Relaxed surfaces of CuPSe2 (P21/c)

Miller indices refer to the conventional cell with roughly a = 7.4 Å, b = 7.3 Å, c = 6.2 Å, beta = 90.5°. A slab's termination, or an adsorbate's site, needn't be the most stable one. Unless it was free, the lattice is the bulk crystal's, which may come from another functional.

A (100) slab (8 Cu, 8 P and 16 Se atoms), relaxed in r2SCAN+rVV10:
32
Lattice="6.2007 0 0 0 7.2951 0 0 0 26.2824" pbc="T T F"
Se 0.652 0.82 7.045
Se 3.752 2.828 7.045
Se 0.453 4.635 7.148
Se 3.553 6.308 7.148
Cu 4.704 0.921 8.155
Cu 1.604 2.727 8.155
P 4.599 4.509 8.248
P 1.498 6.434 8.248
P 4.707 0.872 10.336
P 1.607 2.775 10.336
Cu 4.605 4.547 10.434
Cu 1.505 6.396 10.434
Se 2.662 0.989 11.454
Se 5.762 2.659 11.454
Se 2.451 4.474 11.518
Se 5.552 6.469 11.518
Se 0.652 0.827 14.764
Se 3.752 2.821 14.764
Se 0.441 4.636 14.829
Se 3.542 6.307 14.829
Cu 4.699 0.9 15.849
Cu 1.598 2.748 15.849
P 4.597 4.52 15.946
P 1.497 6.423 15.946
P 4.705 0.861 18.034
P 1.605 2.787 18.034
Cu 4.6 4.568 18.127
Cu 1.5 6.374 18.127
Se 2.65 0.987 19.135
Se 5.751 2.66 19.135
Se 2.452 4.467 19.237
Se 5.552 6.476 19.237
